Relaxed structures: P-3m1 SrZn2As2(0001) on P42/nmc HfO2(101)

3 cells of SrZn2As2(0001) on 2 of HfO2(101), with [01-10] along [010]; the film is strained by −0.6% and −2.1% in the plane and +0.9% along its normal. The learned potential PET-MAD placed the film on the substrate, for up to three pairs of terminations. DFT then relaxed up to 6 Å on each side of the interface, with the rest of the substrate held and the rest of the film rigid, and the same atoms of each slab alone.

The interface (24 As, 28 Hf, 56 O, 12 Sr and 24 Zn atoms), relaxed in r2SCAN+rVV10:
144
Lattice="-7.1284 0 0 -3.5642 -6.265 0 0 0 64" pbc="T T F"
O -5.362 -0.582 7.77
O -1.798 -0.582 7.77
O -7.128 -4.027 7.973
O -3.564 -4.027 7.973
Hf -8.917 -4.963 8.604
Hf -5.352 -4.963 8.604
Hf -7.116 -1.741 8.7
Hf -3.552 -1.741 8.7
O -5.343 -2.621 9.285
O -1.778 -2.621 9.285
O -7.134 -6.151 9.53
O -3.57 -6.151 9.53
O -8.915 -4.756 10.671
O -5.35 -4.756 10.671
O -7.126 -2.003 10.934
O -3.562 -2.003 10.934
Hf -5.347 -2.885 11.53
Hf -1.783 -2.885 11.53
Hf -7.127 -5.988 11.574
Hf -3.563 -5.988 11.574
O -5.346 -0.586 12.157
O -1.782 -0.586 12.157
O -7.128 -4.116 12.424
O -3.564 -4.116 12.424
O -5.346 -2.7 13.614
O -1.782 -2.7 13.614
O -7.129 -6.243 13.898
O -3.564 -6.243 13.898
Hf -7.128 -3.965 14.489
Hf -3.564 -3.965 14.489
Hf -5.346 -0.832 14.489
Hf -1.782 -0.832 14.489
O -8.911 -4.819 15.08
O -5.346 -4.819 15.08
O -7.128 -2.097 15.364
O -3.564 -2.097 15.364
O -5.346 -0.672 16.545
O -1.782 -0.672 16.545
O -7.128 -4.215 16.829
O -3.564 -4.215 16.829
Hf -8.911 -5.069 17.42
Hf -5.346 -5.069 17.42
Hf -7.129 -1.937 17.42
Hf -3.564 -1.937 17.42
O -5.346 -2.791 18.011
O -1.782 -2.791 18.011
O -7.128 -0.069 18.295
O -3.564 -0.069 18.295
O -8.911 -4.909 19.477
O -5.346 -4.909 19.477
O -7.128 -2.188 19.761
O -3.564 -2.188 19.761
Hf -7.128 -6.174 20.351
Hf -3.564 -6.174 20.351
Hf -5.346 -3.042 20.351
Hf -1.782 -3.042 20.351
O -5.346 -0.763 20.942
O -1.782 -0.763 20.942
O -7.128 -4.306 21.226
O -3.564 -4.306 21.226
O -5.301 -2.877 22.433
O -1.717 -2.845 22.402
O -7.215 -0.167 22.717
O -3.535 -0.245 22.693
Hf -3.619 -4.214 23.295
Hf -7.208 -4.113 23.261
Hf -1.812 -1.062 23.32
Hf -5.385 -0.945 23.311
O -8.941 -5.057 23.519
O -5.45 -4.99 23.985
O -7.054 -2.243 24.2
O -3.412 -2.428 24.279
O -4.999 -0.647 25.302
O -1.722 -0.916 25.436
O -7.411 -4.395 25.609
O -3.511 -4.857 25.656
Hf -5.523 -5.153 26.073
Hf -7.331 -2.286 26.211
Hf -3.613 -1.969 26.231
O -5.357 -3.076 26.416
Hf -9 -5.399 26.678
O -1.989 -3.083 27.042
O -3.355 -0.089 27.216
O -6.682 -0.729 27.298
Zn -6.397 -5.62 29.18
Zn -2.747 -3.251 29.208
Zn -6.432 -1.264 29.222
As -5.189 -3.42 29.547
As -8.785 -5.396 29.693
As -1.621 -1.276 30.033
Sr -4.012 -5.42 31.827
Sr -7.541 -3.385 31.814
Sr -4.06 -1.29 31.803
As -6.402 -5.462 33.795
As -2.829 -3.359 33.795
As -6.403 -1.275 33.798
Zn -8.784 -5.454 34.524
Zn -5.22 -3.365 34.524
Zn -1.656 -1.277 34.524
Zn -6.387 -5.452 36.392
Zn -2.823 -3.364 36.392
Zn -6.387 -1.276 36.392
As -8.771 -5.453 37.128
As -5.207 -3.364 37.128
As -1.643 -1.276 37.128
Sr -4.02 -5.453 39.115
Sr -7.584 -3.364 39.115
Sr -4.02 -1.276 39.115
As -6.398 -5.452 41.103
As -2.834 -3.363 41.103
As -6.398 -1.275 41.103
Zn -8.784 -5.454 41.836
Zn -5.22 -3.365 41.836
Zn -1.656 -1.277 41.836
Zn -6.387 -5.452 43.704
Zn -2.823 -3.364 43.704
Zn -6.387 -1.276 43.704
As -8.771 -5.453 44.44
As -5.207 -3.364 44.44
As -1.643 -1.276 44.44
Sr -4.02 -5.453 46.428
Sr -7.584 -3.364 46.428
Sr -4.02 -1.276 46.428
As -6.398 -5.452 48.416
As -2.834 -3.363 48.416
As -6.398 -1.275 48.416
Zn -8.784 -5.454 49.148
Zn -5.22 -3.365 49.148
Zn -1.656 -1.277 49.148
Zn -6.387 -5.452 51.016
Zn -2.823 -3.364 51.016
Zn -6.387 -1.276 51.016
As -8.771 -5.453 51.752
As -5.207 -3.364 51.752
As -1.643 -1.276 51.752
Sr -4.027 -5.451 53.739
Sr -7.591 -3.363 53.739
Sr -4.027 -1.275 53.739
As -6.407 -5.455 55.862
As -2.843 -3.367 55.862
As -6.407 -1.279 55.862
Zn -8.791 -5.455 56.224
Zn -5.227 -3.367 56.224
Zn -1.663 -1.278 56.224

The strained slab of P-3m1 SrZn2As2(0001) alone (24 As, 12 Sr and 24 Zn atoms), relaxed in r2SCAN+rVV10:
60
Lattice="-7.1284 0 0 -3.5642 -6.265 0 0 0 40.32" pbc="T T F"
Zn -6.358 -5.455 6.706
Zn -2.794 -3.369 6.705
Zn -6.358 -1.28 6.705
As -8.745 -5.458 7.074
As -5.18 -3.369 7.074
As -1.617 -1.281 7.074
Sr -3.993 -5.455 9.2
Sr -7.558 -3.367 9.198
Sr -3.993 -1.278 9.198
As -6.375 -5.457 11.185
As -2.811 -3.368 11.185
As -6.376 -1.28 11.186
Zn -8.761 -5.458 11.914
Zn -5.197 -3.369 11.914
Zn -1.632 -1.281 11.914
Zn -6.364 -5.456 13.782
Zn -2.8 -3.368 13.782
Zn -6.364 -1.28 13.782
As -8.748 -5.457 14.519
As -5.183 -3.368 14.519
As -1.619 -1.28 14.519
Sr -3.997 -5.457 16.506
Sr -7.561 -3.368 16.506
Sr -3.997 -1.28 16.506
As -6.375 -5.456 18.494
As -2.811 -3.367 18.494
As -6.375 -1.279 18.494
Zn -8.761 -5.458 19.226
Zn -5.197 -3.369 19.226
Zn -1.632 -1.281 19.226
Zn -6.364 -5.456 21.094
Zn -2.8 -3.368 21.094
Zn -6.364 -1.28 21.094
As -8.748 -5.457 21.831
As -5.183 -3.368 21.831
As -1.619 -1.28 21.831
Sr -3.997 -5.457 23.818
Sr -7.561 -3.368 23.818
Sr -3.997 -1.28 23.818
As -6.375 -5.456 25.806
As -2.811 -3.367 25.806
As -6.375 -1.279 25.806
Zn -8.761 -5.458 26.538
Zn -5.197 -3.369 26.538
Zn -1.632 -1.281 26.538
Zn -6.364 -5.456 28.406
Zn -2.8 -3.368 28.406
Zn -6.364 -1.28 28.406
As -8.748 -5.457 29.143
As -5.183 -3.368 29.143
As -1.619 -1.28 29.143
Sr -4.003 -5.455 31.129
Sr -7.567 -3.367 31.129
Sr -4.003 -1.279 31.129
As -6.383 -5.46 33.252
As -2.819 -3.371 33.252
As -6.383 -1.283 33.252
Zn -8.768 -5.459 33.615
Zn -5.203 -3.371 33.615
Zn -1.639 -1.282 33.615
